Relaxed structures from a DFT study of these cases:
- isopropoxodimethylaluminium adsorbed on a full inhibitor layer of acetic acid (bound by AcOH + OH* → C2H3O2* + H2O; 5.4 per nm²) on amorphous Al2O3 with 7.2 OH per nm²
- the reaction [C2H3O2]* + AlMe2(OiPr) → Me* + [C2H3O2]AlMe(OiPr)* (AlMe2(OiPr) = isopropoxodimethylaluminium) at a full inhibitor layer of acetic acid (bound by AcOH + OH* → C2H3O2* + H2O; 5.4 per nm²) on amorphous Al2O3 with 7.2 OH per nm²
- the reaction O-H* + AlMe2(OiPr) → O-AlMe2* + iPrOH (AlMe2(OiPr) = isopropoxodimethylaluminium) at a full inhibitor layer of acetic acid (bound by AcOH + OH* → C2H3O2* + H2O; 5.4 per nm²) on amorphous Al2O3 with 7.2 OH per nm²
- isopropoxodimethylaluminium adsorbed on a full inhibitor layer of acetic acid (bound by AcOH + OH* → C2H3O2* + H2O; 5.4 per nm²), less one molecule per cell, on amorphous Al2O3 with 7.2 OH per nm²
- the reaction O-H* + AlMe2(OiPr) → O-AlMe(OiPr)* + CH4 (AlMe2(OiPr) = isopropoxodimethylaluminium) at a full inhibitor layer of acetic acid (bound by AcOH + OH* → C2H3O2* + H2O; 5.4 per nm²), less one molecule per cell, on amorphous Al2O3 with 7.2 OH per nm²
- the reaction O-H* + AlMe2(OiPr) → O-AlMe2* + iPrOH (AlMe2(OiPr) = isopropoxodimethylaluminium) at a full inhibitor layer of acetic acid (bound by AcOH + OH* → C2H3O2* + H2O; 5.4 per nm²), less one molecule per cell, on amorphous Al2O3 with 7.2 OH per nm²
- the reaction [C2H3O2]* + AlMe2(OiPr) → Me* + [C2H3O2]AlMe(OiPr)* (AlMe2(OiPr) = isopropoxodimethylaluminium) at a full inhibitor layer of acetic acid (bound by AcOH + OH* → C2H3O2* + H2O; 5.4 per nm²), less one molecule per cell, on amorphous Al2O3 with 7.2 OH per nm²

They can include metastable forms and reference structures, such as a clean host or a free molecule. Learned potentials proposed many of the starting structures, and made any amorphous part.

A slab (Al37C15H37O67), relaxed in r2SCAN+rVV10 with the first 52 atoms held:
156
Lattice="10.3634 0 0 -0.0736 10.699 0 0 0 30" pbc="T T F"
H 0.559 4.656 6
H 9.607 0.713 6.199
H 5.632 10.403 6.731
O 0.467 5.129 6.829
O 9.748 10.666 6.761
H 9.216 6.821 7.071
O 5.081 10.394 7.52
H 5.85 3.325 7.611
H 1.074 0.032 7.696
O 8.667 6.339 7.703
O 9.895 2.857 7.856
O 7.309 9.059 7.923
O 7.394 1.112 8.008
O 5.21 2.731 8.013
O 2.407 3.369 8.13
Al 9.449 4.684 8.081
Al 1.776 5.05 8.104
O 2.843 6.349 8.106
Al 8.641 10.293 8.097
O 1.708 0.529 8.281
Al 1.059 2.227 8.485
Al 5.694 1.061 8.626
O 7.882 4.029 8.639
O 9.609 8.793 8.656
Al 8.473 2.212 8.85
Al 5.698 9.097 8.78
Al 8.071 7.672 8.858
O 3.776 9.044 9.201
Al 3.864 3.176 9.336
O 0.419 4.942 9.326
O 9.387 0.712 9.424
Al 3.141 7.388 9.432
O 4.031 1.361 9.509
O 6.329 7.542 9.528
Al 2.936 10.63 9.5
O 5.972 10.427 9.972
Al 6.879 4.149 10.114
O 0.801 2.328 10.245
O 5.134 4.168 10.174
Al 10.305 8.272 10.16
O 1.593 7.613 10.329
O 9.011 7.104 10.36
O 7.605 2.534 10.503
O 2.728 4.054 10.619
Al 0.226 0.58 10.739
O 4.096 6.629 10.674
Al 0.954 4.024 10.781
O 1.936 10.629 10.955
O 7.274 5.504 11.122
Al 5.875 6.843 11.183
O 9.971 9.604 11.252
Al 4.009 4.947 11.604
Al 5.893 10.159 11.64
Al 8.89 5.908 11.667
O 10.014 4.5 11.891
Al 8.049 1.842 12.079
Al 1.996 7.248 12.135
O 6.398 8.494 12.146
O 9.734 1.265 12.243
O 6.89 0.611 12.576
O 2.468 5.637 12.641
O 5.293 5.948 12.614
O 4.428 10.579 12.556
O 4.61 3.592 12.713
O 0.293 7.452 12.706
Al 2.57 10.369 12.69
Al 10.067 9.103 12.907
O 2.876 8.54 13.056
O 7.754 3.195 13.178
O 2.363 1.368 13.331
O 8.544 5.913 13.405
O 0.874 10.186 13.558
Al 0.423 1.187 13.724
Al 3.606 2.53 13.672
Al 6.11 3.465 13.736
Al 9.484 4.275 13.734
Al 6.968 8.585 13.861
O 8.741 8.595 13.971
Al 5.483 0.33 14.061
O 0.24 2.875 14.239
Al 5.154 6.146 14.301
O 5.202 2.019 14.429
Al 9.694 6.912 14.391
H 1.65 3.269 14.537
Al 2.145 5.375 14.503
O 0.384 5.465 14.491
O 2.604 3.648 14.569
O 5.597 7.809 14.694
Al 3.684 8.346 14.694
O 3.522 6.478 14.835
O 6.796 10.127 14.806
O 6.126 4.817 14.969
O 4.104 10.141 15.081
O 9.585 0.913 15.242
O 0.554 7.931 15.388
O 8.712 3.936 15.459
O 8.401 6.674 15.827
Al 8.203 10.578 15.774
Al 9.814 2.642 15.929
Al 7.581 5.1 15.996
O 2.559 8.363 16.186
C 1.365 7.971 16.346
H 8.334 7.449 16.413
H 1.04 10.527 16.47
O 2.042 5.198 16.561
Al 3.69 0.185 16.666
H 3.751 2.731 16.784
O 0.87 3.304 16.809
O 8.415 9.174 16.916
O 7.399 0.899 16.981
H 5.409 2.208 16.998
H 5.502 9.345 16.956
C 1.818 0.191 17.222
C 4.379 1.944 17.214
C 1.567 4.278 17.255
H 1.53 1.216 17.463
O 8.978 2.342 17.587
O 4.81 9.634 17.573
O 6.986 4.962 17.67
H 0.099 6.883 17.668
C 0.918 7.598 17.719
C 7.961 1.661 17.84
H 5.563 7.058 17.814
H 3.813 7.168 17.93
H 1.538 10.322 18.129
H 0.589 8.508 18.22
C 8.686 9.348 18.206
H 4.228 2.004 18.303
H 1.74 7.171 18.285
C 4.743 7.381 18.458
O 8.994 5.199 18.632
O 9.257 10.326 18.643
C 1.819 4.265 18.734
C 7.786 5.053 18.712
H 7.437 7.648 18.675
C 4.845 8.848 18.804
H 2.646 4.921 18.997
H 6.493 2.494 19.082
H 2.016 3.245 19.06
C 8.246 8.23 19.109
C 7.312 1.778 19.176
H 0.901 4.598 19.225
H 9.079 7.548 19.278
H 2.765 9.078 19.317
H 5.811 9.07 19.265
H 4.786 6.778 19.367
H 6.881 0.822 19.466
C 3.745 9.341 19.71
H 3.792 10.424 19.834
H 8.03 2.124 19.913
H 6.084 4.591 19.974
C 7.08 5.022 20.046
H 7.953 8.647 20.071
H 6.986 6.051 20.401
H 3.862 8.877 20.69
H 7.687 4.483 20.772

A slab (Al37C12H29O66), relaxed in r2SCAN+rVV10 with the first 52 atoms held:
144
Lattice="10.3634 0 0 -0.0736 10.699 0 0 0 30" pbc="T T F"
H 0.559 4.656 6
H 9.607 0.713 6.199
H 5.632 10.403 6.731
O 0.467 5.129 6.829
O 9.748 10.666 6.761
H 9.216 6.821 7.071
O 5.081 10.394 7.52
H 5.85 3.325 7.611
H 1.074 0.032 7.696
O 8.667 6.339 7.703
O 9.895 2.857 7.856
O 7.309 9.059 7.923
O 7.394 1.112 8.008
O 5.21 2.731 8.013
O 2.407 3.369 8.13
Al 9.449 4.684 8.081
Al 1.776 5.05 8.104
O 2.843 6.349 8.106
Al 8.641 10.293 8.097
O 1.708 0.529 8.281
Al 1.059 2.227 8.485
Al 5.694 1.061 8.626
O 7.882 4.029 8.639
O 9.609 8.793 8.656
Al 8.473 2.212 8.85
Al 5.698 9.097 8.78
Al 8.071 7.672 8.858
O 3.776 9.044 9.201
Al 3.864 3.176 9.336
O 0.419 4.942 9.326
O 9.387 0.712 9.424
Al 3.141 7.388 9.432
O 4.031 1.361 9.509
O 6.329 7.542 9.528
Al 2.936 10.63 9.5
O 5.972 10.427 9.972
Al 6.879 4.149 10.114
O 0.801 2.328 10.245
O 5.134 4.168 10.174
Al 10.305 8.272 10.16
O 1.593 7.613 10.329
O 9.011 7.104 10.36
O 7.605 2.534 10.503
O 2.728 4.054 10.619
Al 0.226 0.58 10.739
O 4.096 6.629 10.674
Al 0.954 4.024 10.781
O 1.936 10.629 10.955
O 7.274 5.504 11.122
Al 5.875 6.843 11.183
O 9.971 9.604 11.252
Al 4.009 4.947 11.604
Al 5.889 10.177 11.642
Al 8.886 5.903 11.66
O 10.014 4.503 11.887
Al 8.059 1.852 12.08
Al 2.014 7.241 12.122
O 6.414 8.513 12.136
O 9.742 1.262 12.258
O 6.874 0.65 12.565
O 5.284 5.936 12.6
O 4.431 10.618 12.56
O 4.606 3.574 12.737
O 2.484 5.638 12.659
O 0.335 7.466 12.728
Al 2.58 10.395 12.683
Al 10.095 9.112 12.905
O 2.909 8.551 12.992
O 7.758 3.197 13.183
O 2.359 1.387 13.348
O 8.546 5.927 13.393
O 0.892 10.192 13.578
Al 3.604 2.534 13.73
Al 9.481 4.29 13.734
Al 0.431 1.202 13.753
Al 6.111 3.441 13.751
Al 7.014 8.592 13.852
O 8.786 8.575 13.961
Al 5.524 0.34 14.075
O 0.24 2.899 14.252
Al 5.161 6.124 14.289
Al 9.691 6.922 14.385
O 5.196 2.018 14.508
Al 2.14 5.404 14.535
O 0.382 5.485 14.48
H 1.663 3.297 14.59
O 2.616 3.673 14.633
O 5.641 7.777 14.619
Al 3.789 8.33 14.56
O 3.527 6.524 14.846
O 6.874 10.147 14.758
O 6.121 4.805 14.954
O 4.227 10.052 15.038
O 9.617 0.945 15.296
O 8.699 3.983 15.448
O 0.583 7.879 15.502
O 8.403 6.708 15.819
Al 8.194 10.638 15.816
Al 9.798 2.694 15.943
Al 7.561 5.144 15.988
O 2.556 8.663 16.06
H 8.333 7.465 16.429
C 1.392 8.17 16.384
O 1.973 5.315 16.568
Al 3.651 10.106 16.732
H 2.922 1.841 16.809
O 0.808 3.419 16.838
H 1.55 0.746 16.885
O 7.307 1.016 16.917
O 8.454 9.246 16.937
C 2.579 0.892 17.232
C 1.449 4.43 17.279
O 8.866 2.466 17.567
O 6.817 5.073 17.598
H 5.319 8.348 17.603
C 7.807 1.836 17.766
C 1.125 8.018 17.836
H 0.269 7.367 17.998
C 4.884 9.272 18.002
C 8.794 9.552 18.189
H 5.715 9.953 18.206
H 2.515 1.035 18.315
H 2.012 7.605 18.312
H 0.936 9.008 18.264
O 9.429 10.556 18.455
C 7.514 5.314 18.687
O 8.732 5.422 18.69
H 6.078 2.49 18.771
C 1.584 4.508 18.77
C 7.041 2.043 19.027
H 8.676 7.584 19.029
H 4.414 9.035 18.963
H 2.329 5.243 19.064
H 1.838 3.522 19.158
H 0.607 4.775 19.178
H 7.224 8.556 19.199
C 8.315 8.593 19.232
H 6.841 1.077 19.489
H 7.588 2.685 19.71
H 6.097 6.415 19.812
C 6.671 5.492 19.92
H 5.947 4.683 20.01
H 8.651 8.915 20.214
H 7.295 5.552 20.807

A slab (Al36C10H24O66), relaxed in r2SCAN+rVV10 with the first 52 atoms held:
136
Lattice="10.3634 0 0 -0.0736 10.699 0 0 0 27.5" pbc="T T F"
H 0.559 4.656 6
H 9.607 0.713 6.199
H 5.632 10.403 6.731
O 0.467 5.129 6.829
O 9.748 10.666 6.761
H 9.216 6.821 7.071
O 5.081 10.394 7.52
H 5.85 3.325 7.611
H 1.074 0.032 7.696
O 8.667 6.339 7.703
O 9.895 2.857 7.856
O 7.309 9.059 7.923
O 7.394 1.112 8.008
O 5.21 2.731 8.013
O 2.407 3.369 8.13
Al 9.449 4.684 8.081
Al 1.776 5.05 8.104
O 2.843 6.349 8.106
Al 8.641 10.293 8.097
O 1.708 0.529 8.281
Al 1.059 2.227 8.485
Al 5.694 1.061 8.626
O 7.882 4.029 8.639
O 9.609 8.793 8.656
Al 8.473 2.212 8.85
Al 5.698 9.097 8.78
Al 8.071 7.672 8.858
O 3.776 9.044 9.201
Al 3.864 3.176 9.336
O 0.419 4.942 9.326
O 9.387 0.712 9.424
Al 3.141 7.388 9.432
O 4.031 1.361 9.509
O 6.329 7.542 9.528
Al 2.936 10.63 9.5
O 5.972 10.427 9.972
Al 6.879 4.149 10.114
O 0.801 2.328 10.245
O 5.134 4.168 10.174
Al 10.305 8.272 10.16
O 1.593 7.613 10.329
O 9.011 7.104 10.36
O 7.605 2.534 10.503
O 2.728 4.054 10.619
Al 0.226 0.58 10.739
O 4.096 6.629 10.674
Al 0.954 4.024 10.781
O 1.936 10.629 10.955
O 7.274 5.504 11.122
Al 5.875 6.843 11.183
O 9.971 9.604 11.252
Al 4.009 4.947 11.604
Al 5.892 10.172 11.639
Al 8.894 5.905 11.675
O 10.04 4.509 11.927
Al 8.073 1.853 12.104
Al 1.974 7.305 12.102
O 6.374 8.49 12.129
O 9.76 1.27 12.287
O 2.432 5.66 12.543
O 4.416 10.593 12.526
O 6.85 0.665 12.575
O 5.271 5.946 12.617
O 0.295 7.474 12.734
Al 2.564 10.404 12.673
O 4.532 3.628 12.797
Al 10.046 9.136 12.921
O 2.876 8.534 13.035
O 2.348 1.439 13.227
O 7.724 3.204 13.208
O 8.566 5.907 13.419
O 0.894 10.187 13.559
Al 3.522 2.574 13.772
Al 6.071 3.456 13.763
Al 9.464 4.288 13.789
Al 0.477 1.182 13.864
Al 6.904 8.55 13.852
O 8.688 8.585 13.93
Al 5.444 0.367 14.029
O 0.19 2.894 14.343
Al 2.105 5.392 14.261
Al 5.079 6.119 14.307
Al 9.658 6.954 14.421
O 5.13 2.033 14.51
O 0.406 5.515 14.589
H 1.533 3.323 14.675
O 2.511 3.713 14.705
O 5.485 7.792 14.651
Al 3.634 8.326 14.692
O 6.687 10.084 14.746
O 3.418 6.421 14.867
O 6.083 4.819 14.971
O 4.02 10.13 14.98
O 9.328 0.915 15.171
O 0.453 8.007 15.45
H 3.298 10.596 15.443
O 8.692 4.008 15.505
O 1.739 0.98 15.736
O 8.32 6.726 15.807
Al 8.026 10.551 15.779
Al 9.586 2.541 15.944
Al 7.518 5.151 16.021
O 2.496 8.471 16.139
C 1.334 8.004 16.343
H 8.272 7.477 16.431
C 1.628 1.634 16.798
O 8.382 9.19 16.904
O 7.098 0.802 16.975
O 0.688 2.473 17.014
O 8.515 2.427 17.507
H 3.472 0.86 17.594
O 6.761 5.094 17.628
C 7.502 1.737 17.743
H 0.11 6.896 17.722
C 1.049 7.443 17.698
C 2.618 1.457 17.908
H 1.87 6.784 17.982
C 8.926 9.539 18.069
O 9.67 10.497 18.174
H 2.942 2.436 18.263
H 1.03 8.264 18.419
O 8.71 5.469 18.648
H 2.103 0.961 18.734
H 5.836 2.636 18.652
C 7.499 5.319 18.695
C 6.685 2.02 18.959
H 8.739 7.642 19.057
C 8.502 8.693 19.23
H 7.416 8.766 19.33
H 6.295 1.094 19.378
H 7.272 2.568 19.692
H 5.817 4.832 19.96
C 6.721 5.437 19.979
H 6.417 6.482 20.087
H 8.982 9.038 20.142
H 7.351 5.18 20.827

A slab (Al37C15H37O67), relaxed in r2SCAN+rVV10 with the first 52 atoms held:
156
Lattice="10.3634 0 0 -0.0736 10.699 0 0 0 30" pbc="T T F"
H 0.559 4.656 6
H 9.607 0.713 6.199
H 5.632 10.403 6.731
O 0.467 5.129 6.829
O 9.748 10.666 6.761
H 9.216 6.821 7.071
O 5.081 10.394 7.52
H 5.85 3.325 7.611
H 1.074 0.032 7.696
O 8.667 6.339 7.703
O 9.895 2.857 7.856
O 7.309 9.059 7.923
O 7.394 1.112 8.008
O 5.21 2.731 8.013
O 2.407 3.369 8.13
Al 9.449 4.684 8.081
Al 1.776 5.05 8.104
O 2.843 6.349 8.106
Al 8.641 10.293 8.097
O 1.708 0.529 8.281
Al 1.059 2.227 8.485
Al 5.694 1.061 8.626
O 7.882 4.029 8.639
O 9.609 8.793 8.656
Al 8.473 2.212 8.85
Al 5.698 9.097 8.78
Al 8.071 7.672 8.858
O 3.776 9.044 9.201
Al 3.864 3.176 9.336
O 0.419 4.942 9.326
O 9.387 0.712 9.424
Al 3.141 7.388 9.432
O 4.031 1.361 9.509
O 6.329 7.542 9.528
Al 2.936 10.63 9.5
O 5.972 10.427 9.972
Al 6.879 4.149 10.114
O 0.801 2.328 10.245
O 5.134 4.168 10.174
Al 10.305 8.272 10.16
O 1.593 7.613 10.329
O 9.011 7.104 10.36
O 7.605 2.534 10.503
O 2.728 4.054 10.619
Al 0.226 0.58 10.739
O 4.096 6.629 10.674
Al 0.954 4.024 10.781
O 1.936 10.629 10.955
O 7.274 5.504 11.122
Al 5.875 6.843 11.183
O 9.971 9.604 11.252
Al 4.009 4.947 11.604
Al 5.904 10.18 11.635
Al 8.889 5.895 11.66
O 10.059 4.536 11.92
Al 8.084 1.872 12.107
Al 1.982 7.304 12.124
O 6.375 8.496 12.112
O 9.765 1.258 12.275
O 4.43 10.595 12.527
O 6.863 0.677 12.564
O 2.482 5.685 12.621
O 5.261 5.966 12.632
Al 2.581 10.466 12.663
O 4.582 3.61 12.759
O 0.337 7.54 12.792
Al 10.055 9.2 12.928
O 2.897 8.556 13.018
O 2.381 1.49 13.233
O 7.73 3.228 13.199
O 8.577 5.928 13.396
O 0.925 10.233 13.581
Al 0.536 1.268 13.819
Al 3.532 2.655 13.847
Al 6.085 3.48 13.775
Al 9.459 4.298 13.798
Al 6.913 8.576 13.827
O 8.684 8.608 13.884
Al 5.467 0.426 14.001
O 0.116 2.905 14.29
Al 2.072 5.225 14.296
Al 5.106 6.112 14.322
Al 9.661 6.988 14.374
O 5.176 2.062 14.521
O 0.408 5.581 14.609
O 5.456 7.821 14.592
Al 3.708 8.45 14.599
O 6.668 10.099 14.72
O 2.805 3.81 14.856
O 6.133 4.862 15.01
O 3.452 6.405 15.041
O 4.006 10.201 14.984
O 9.373 0.875 15.246
H 3.381 0.008 15.457
O 8.704 4.035 15.507
O 0.255 8.195 15.58
O 1.884 1.022 15.84
O 8.326 6.781 15.775
Al 7.946 10.64 15.791
Al 9.614 2.563 15.905
O 2.432 8.386 16.029
Al 7.581 5.188 16.069
C 1.158 8.621 16.286
H 8.249 7.559 16.363
O 6.982 0.98 16.844
Al 3.104 6.69 16.808
C 1.687 1.722 16.862
O 8.195 9.249 16.914
O 0.695 2.51 17
H 3.412 3.988 17.033
H 5.016 3.296 17.161
H 1.38 4.858 17.291
H 4.844 5.026 17.418
H 0.192 10.163 17.369
O 8.562 2.39 17.503
C 0.895 9.352 17.546
C 4.357 4.065 17.56
H 0.665 6.386 17.624
O 4.475 7.342 17.621
C 7.511 1.755 17.721
C 1.612 5.85 17.684
H 3.592 1.332 17.794
O 7.099 5.076 17.771
H 4.457 9.934 17.786
H 1.82 9.727 17.963
C 2.577 1.61 18.065
C 8.303 9.377 18.23
H 0.435 8.659 18.254
O 9.198 5.156 18.532
H 2.56 2.539 18.623
H 4.214 3.93 18.631
H 7.217 7.57 18.579
H 2.159 0.842 18.718
C 8.004 5.06 18.735
H 1.824 5.711 18.749
C 4.71 9.458 18.735
C 4.121 8.063 18.801
H 5.797 9.416 18.799
O 8.613 10.421 18.773
H 8.943 7.46 18.881
H 3.021 8.167 18.859
C 6.801 1.918 19.02
H 6.258 2.862 19.001
C 8.07 8.112 18.987
H 6.1 1.104 19.175
H 4.343 10.078 19.558
H 7.535 1.95 19.821
C 4.549 7.297 20.041
H 7.923 8.335 20.041
C 7.452 4.967 20.135
H 4.09 6.307 20.054
H 5.631 7.171 20.052
H 6.378 4.796 20.156
H 7.978 4.179 20.672
H 7.674 5.903 20.65
H 4.252 7.83 20.947

A slab (Al37C14H33O67), relaxed in r2SCAN+rVV10 with the first 52 atoms held:
151
Lattice="10.3634 0 0 -0.0736 10.699 0 0 0 30" pbc="T T F"
H 0.559 4.656 6
H 9.607 0.713 6.199
H 5.632 10.403 6.731
O 0.467 5.129 6.829
O 9.748 10.666 6.761
H 9.216 6.821 7.071
O 5.081 10.394 7.52
H 5.85 3.325 7.611
H 1.074 0.032 7.696
O 8.667 6.339 7.703
O 9.895 2.857 7.856
O 7.309 9.059 7.923
O 7.394 1.112 8.008
O 5.21 2.731 8.013
O 2.407 3.369 8.13
Al 9.449 4.684 8.081
Al 1.776 5.05 8.104
O 2.843 6.349 8.106
Al 8.641 10.293 8.097
O 1.708 0.529 8.281
Al 1.059 2.227 8.485
Al 5.694 1.061 8.626
O 7.882 4.029 8.639
O 9.609 8.793 8.656
Al 8.473 2.212 8.85
Al 5.698 9.097 8.78
Al 8.071 7.672 8.858
O 3.776 9.044 9.201
Al 3.864 3.176 9.336
O 0.419 4.942 9.326
O 9.387 0.712 9.424
Al 3.141 7.388 9.432
O 4.031 1.361 9.509
O 6.329 7.542 9.528
Al 2.936 10.63 9.5
O 5.972 10.427 9.972
Al 6.879 4.149 10.114
O 0.801 2.328 10.245
O 5.134 4.168 10.174
Al 10.305 8.272 10.16
O 1.593 7.613 10.329
O 9.011 7.104 10.36
O 7.605 2.534 10.503
O 2.728 4.054 10.619
Al 0.226 0.58 10.739
O 4.096 6.629 10.674
Al 0.954 4.024 10.781
O 1.936 10.629 10.955
O 7.274 5.504 11.122
Al 5.875 6.843 11.183
O 9.971 9.604 11.252
Al 4.009 4.947 11.604
Al 5.915 10.175 11.635
Al 8.887 5.895 11.66
O 10.058 4.54 11.921
Al 8.092 1.873 12.107
Al 1.984 7.304 12.128
O 6.389 8.492 12.116
O 9.772 1.256 12.283
O 4.438 10.592 12.521
O 6.87 0.677 12.563
O 2.476 5.68 12.622
O 5.258 5.969 12.629
O 4.587 3.609 12.746
Al 2.589 10.474 12.652
O 0.35 7.552 12.818
Al 10.066 9.211 12.933
O 2.905 8.558 13.013
O 2.387 1.511 13.182
O 7.734 3.232 13.196
O 8.581 5.939 13.396
O 0.943 10.238 13.588
Al 0.559 1.278 13.834
Al 3.535 2.66 13.83
Al 6.083 3.476 13.768
Al 9.446 4.301 13.799
Al 6.923 8.568 13.837
O 8.698 8.621 13.9
Al 5.477 0.425 13.992
O 0.119 2.921 14.288
Al 2.069 5.223 14.3
Al 5.098 6.113 14.318
Al 9.658 6.994 14.392
O 5.172 2.058 14.507
O 0.407 5.588 14.627
O 5.455 7.822 14.59
Al 3.711 8.45 14.593
O 6.673 10.097 14.719
O 2.835 3.82 14.864
O 6.111 4.85 14.997
O 3.443 6.42 15.026
O 4.006 10.202 14.981
O 9.393 0.885 15.249
H 3.362 0.036 15.392
O 8.688 4.035 15.51
O 1.892 1.126 15.688
O 0.219 8.203 15.665
O 8.27 6.786 15.763
Al 7.958 10.652 15.778
Al 9.626 2.574 15.912
O 2.41 8.379 16.042
Al 7.544 5.176 16.07
C 1.147 8.689 16.298
H 8.221 7.538 16.384
C 1.832 1.947 16.64
O 7 1.042 16.778
Al 3.083 6.712 16.787
O 0.767 2.576 16.946
O 8.188 9.284 16.931
H 3.911 1.679 17.126
H 1.369 4.833 17.208
H 0.194 10.341 17.23
C 3.023 2.17 17.521
O 8.59 2.405 17.518
C 0.934 9.581 17.466
H 3.204 3.241 17.602
O 4.475 7.31 17.602
C 7.505 1.808 17.676
O 6.894 5.007 17.724
C 1.697 5.748 17.703
H 4.32 9.944 17.66
H 0.779 6.323 17.844
H 1.867 10.034 17.785
C 8.29 9.44 18.244
H 0.534 8.975 18.284
O 8.999 5.307 18.375
H 2.801 1.794 18.522
H 7.216 7.63 18.601
C 4.641 9.494 18.601
H 5.73 9.473 18.591
H 5.968 2.785 18.722
C 7.829 5.103 18.652
H 2.038 5.461 18.703
C 4.09 8.086 18.74
H 2.985 8.168 18.788
O 8.591 10.495 18.77
C 6.7 1.997 18.914
H 8.931 7.549 18.968
C 8.048 8.192 19.027
H 6.17 1.079 19.148
H 4.311 10.126 19.43
H 7.34 2.292 19.739
C 4.525 7.401 20.023
C 7.364 4.998 20.08
H 4.094 6.4 20.085
H 5.61 7.306 20.053
H 7.856 8.44 20.068
H 6.322 4.704 20.164
H 8.01 4.3 20.611
H 7.5 5.972 20.552
H 4.202 7.973 20.896

A slab (Al37C15H37O67), relaxed in r2SCAN+rVV10 with the first 52 atoms held:
156
Lattice="10.3634 0 0 -0.0736 10.699 0 0 0 30" pbc="T T F"
H 0.559 4.656 6
H 9.607 0.713 6.199
H 5.632 10.403 6.731
O 0.467 5.129 6.829
O 9.748 10.666 6.761
H 9.216 6.821 7.071
O 5.081 10.394 7.52
H 5.85 3.325 7.611
H 1.074 0.032 7.696
O 8.667 6.339 7.703
O 9.895 2.857 7.856
O 7.309 9.059 7.923
O 7.394 1.112 8.008
O 5.21 2.731 8.013
O 2.407 3.369 8.13
Al 9.449 4.684 8.081
Al 1.776 5.05 8.104
O 2.843 6.349 8.106
Al 8.641 10.293 8.097
O 1.708 0.529 8.281
Al 1.059 2.227 8.485
Al 5.694 1.061 8.626
O 7.882 4.029 8.639
O 9.609 8.793 8.656
Al 8.473 2.212 8.85
Al 5.698 9.097 8.78
Al 8.071 7.672 8.858
O 3.776 9.044 9.201
Al 3.864 3.176 9.336
O 0.419 4.942 9.326
O 9.387 0.712 9.424
Al 3.141 7.388 9.432
O 4.031 1.361 9.509
O 6.329 7.542 9.528
Al 2.936 10.63 9.5
O 5.972 10.427 9.972
Al 6.879 4.149 10.114
O 0.801 2.328 10.245
O 5.134 4.168 10.174
Al 10.305 8.272 10.16
O 1.593 7.613 10.329
O 9.011 7.104 10.36
O 7.605 2.534 10.503
O 2.728 4.054 10.619
Al 0.226 0.58 10.739
O 4.096 6.629 10.674
Al 0.954 4.024 10.781
O 1.936 10.629 10.955
O 7.274 5.504 11.122
Al 5.875 6.843 11.183
O 9.971 9.604 11.252
Al 4.009 4.947 11.604
Al 8.893 5.913 11.687
Al 5.878 10.164 11.654
O 10.072 4.549 11.931
Al 8.058 1.851 12.09
Al 2.035 7.309 12.094
O 9.753 1.296 12.231
O 6.396 8.483 12.162
O 6.905 0.612 12.587
O 2.537 5.673 12.649
O 5.279 5.936 12.615
O 4.446 10.644 12.605
Al 2.591 10.338 12.663
O 4.555 3.572 12.76
O 0.326 7.44 12.753
O 2.855 8.611 12.79
Al 10.136 9.124 12.908
O 7.722 3.176 13.204
O 2.397 1.404 13.446
O 8.618 5.897 13.465
O 0.89 10.246 13.564
Al 0.473 1.257 13.704
Al 6.082 3.42 13.746
Al 3.581 2.59 13.844
Al 9.61 4.317 13.786
Al 7.037 8.539 13.847
O 8.798 8.601 13.953
Al 5.506 0.329 14.071
O 0.257 2.924 14.236
Al 5.127 6.125 14.292
Al 2.249 5.484 14.376
Al 9.758 6.966 14.406
O 5.177 1.998 14.536
O 0.527 5.546 14.634
O 5.859 7.629 14.799
O 6.795 10.067 14.771
O 2.969 3.912 14.899
O 6.124 4.79 14.938
O 3.551 6.593 15.07
O 9.554 0.94 15.179
O 4.252 9.943 15.184
H 3.374 10.309 15.346
O 0.569 8.063 15.447
O 8.795 3.994 15.51
Al 4.345 8.188 15.733
Al 8.133 10.692 15.695
O 8.523 6.718 15.84
Al 9.813 2.597 15.876
H 2.911 3.805 15.907
Al 7.605 5.181 15.863
C 1.289 7.906 16.436
O 7.155 1.112 16.694
O 2.256 8.76 16.665
O 0.948 2.732 16.845
H 8.63 7.02 16.765
H 3.188 1.304 16.964
H 0.368 6.093 17.101
O 8.591 9.66 17.111
C 1.124 6.804 17.42
O 8.809 2.317 17.544
O 2.677 3.956 17.458
C 7.634 1.877 17.595
O 7.023 5.141 17.559
H 2.088 6.309 17.56
C 4.956 7.971 17.585
C 1.555 3.487 17.692
H 6.013 8.254 17.651
O 0.286 10.223 17.678
H 4.376 0.349 17.828
C 3.346 0.714 17.87
H 4.888 6.915 17.872
C 9.497 9.812 17.99
Al 2.045 9.932 18.078
H 5.864 2.739 18.342
H 0.863 7.239 18.39
H 4.425 8.538 18.353
O 8.351 6.676 18.513
C 7.417 5.873 18.562
H 3.285 1.42 18.705
C 6.738 2.217 18.737
H 10.279 4.268 18.811
C 0.866 3.763 19
H 6.377 1.294 19.195
C 9.15 9.542 19.413
H 0.623 2.816 19.485
H 7.249 2.84 19.463
H 8.213 9.001 19.486
H 1.493 4.375 19.643
O 1.936 9.095 19.574
H 5.783 5.04 19.706
C 6.647 5.685 19.842
H 9.967 9.007 19.895
H 9.072 10.516 19.908
H 3.378 6.903 19.954
H 6.326 6.663 20.199
H 3.831 9.306 20.371
H 7.313 5.264 20.599
C 2.845 8.883 20.631
C 3.009 7.388 20.859
H 2.041 6.95 21.118
H 3.71 7.186 21.672
H 2.22 10.661 21.684
C 2.337 9.593 21.877
H 1.364 9.187 22.163
H 3.025 9.465 22.715
